Relaxed crystal structures

Pd2SbTe2 (P63/mmc), relaxed in r2SCAN+rVV10:
{"group": "P6_3/mmc", "cell": {"a": 4.102, "c": 15.753}, "sites": [["Pd", "4e", 0, 0, 0.1609], ["Sb", "2c", "1/3", "2/3", 0.25], ["Te", "4f", "1/3", "2/3", 0.5781]]}

GeSbTe (Imm2), relaxed in r2SCAN+rVV10:
{"group": "Imm2", "cell": {"a": 4.186, "b": 18.121, "c": 4.509}, "sites": [["Ge", "4d", 0, 0.1612, 0], ["Sb", "2a", 0, 0, 0.0444], ["Sb", "2b", 0, 0.5, 0.9781], ["Te", "4d", 0, 0.3306, 0.0937]]}

Ba3SbTe (P3m1), relaxed in r2SCAN+rVV10:
{"group": "P3m1", "cell": {"a": 5.024, "c": 12.29}, "sites": [["Ba", "1a", 0, 0, 0], ["Sb", "1b", "1/3", "2/3", 0.1399], ["Ba", "1c", "2/3", "1/3", 0.2954], ["Te", "1a", 0, 0, 0.4819], ["Ba", "1b", "1/3", "2/3", 0.6254]]}

Ba3SbTe (P3m1), no spin, relaxed in r2SCAN+rVV10:
{"group": "P3m1", "cell": {"a": 5.024, "c": 12.291}, "sites": [["Ba", "1a", 0, 0, 0], ["Sb", "1b", "1/3", "2/3", 0.1399], ["Ba", "1c", "2/3", "1/3", 0.2954], ["Te", "1a", 0, 0, 0.4819], ["Ba", "1b", "1/3", "2/3", 0.6254]]}

Sn5Sb2Te2 (P-3m1), relaxed in r2SCAN+rVV10:
{"group": "P-3m1", "cell": {"a": 4.436, "c": 16.013}, "sites": [["Sn", "1a", 0, 0, 0], ["Te", "2d", "1/3", "2/3", 0.1144], ["Sn", "2d", "1/3", "2/3", 0.7707], ["Sb", "2c", 0, 0, 0.3412], ["Sn", "2d", "1/3", "2/3", 0.4376]]}

Ca3Sn2Sb2Te2 (P-3m1), relaxed in r2SCAN+rVV10:
{"group": "P-3m1", "cell": {"a": 4.448, "c": 16.348}, "sites": [["Ca", "1a", 0, 0, 0], ["Te", "2d", "1/3", "2/3", 0.113], ["Ca", "2d", "1/3", "2/3", 0.7748], ["Sb", "2c", 0, 0, 0.3448], ["Sn", "2d", "1/3", "2/3", 0.4352]]}

Sn3Sb2Te3 (R3m), relaxed in r2SCAN+rVV10:
{"group": "R3m", "cell": {"a": 4.407, "c": 45.652}, "sites": [["Te", "3a", 0, 0, 0], ["Sn", "3a", 0, 0, 0.3683], ["Te", "3a", 0, 0, 0.7508], ["Sn", "3a", 0, 0, 0.1195], ["Te", "3a", 0, 0, 0.5012], ["Sn", "3a", 0, 0, 0.8699], ["Sb", "3a", 0, 0, 0.2488], ["Sb", "3a", 0, 0, 0.615]]}

Sb2Te2Se (R-3m), relaxed in r2SCAN:
{"group": "R-3m", "cell": {"a": 4.221, "c": 31.46}, "sites": [["Sb", "6c", 0, 0, 0.3905], ["Te", "6c", 0, 0, 0.2213], ["Se", "3a", 0, 0, 0]]}

Sn3Sb2Te3 (R3m), relaxed in r2SCAN+rVV10:
{"group": "R3m", "cell": {"a": 4.416, "c": 91.156}, "sites": [["Te", "3a", 0, 0, 0], ["Sn", "3a", 0, 0, 0.6841], ["Te", "3a", 0, 0, 0.3755], ["Sn", "3a", 0, 0, 0.0598], ["Te", "3a", 0, 0, 0.7508], ["Sn", "3a", 0, 0, 0.4352], ["Te", "3a", 0, 0, 0.1262], ["Sn", "3a", 0, 0, 0.8106], ["Te", "3a", 0, 0, 0.5016], ["Sn", "3a", 0, 0, 0.1859], ["Te", "3a", 0, 0, 0.8768], ["Sn", "3a", 0, 0, 0.561], ["Sb", "3a", 0, 0, 0.2504], ["Sb", "3a", 0, 0, 0.9334], ["Sb", "3a", 0, 0, 0.6241], ["Sb", "3a", 0, 0, 0.3071]]}

Sn3Sb2Te3 (Pmn21), relaxed in r2SCAN+rVV10:
{"group": "Pmn2_1", "cell": {"a": 4.404, "b": 25.366, "c": 4.59}, "sites": [["Sb", "2a", 0, 0.9454, 0.1439], ["Sb", "2a", 0, 0.0612, 1.06], ["Sn", "2a", 0, 0.1884, 0.0688], ["Te", "2a", 0, 0.3117, 0.0003], ["Sn", "2a", 0, 0.4383, 0.0359], ["Te", "2a", 0, 0.5623, -0.0065], ["Sn", "2a", 0, 0.6897, 0.0434], ["Te", "2a", 0, 0.8122, 0.0108]]}
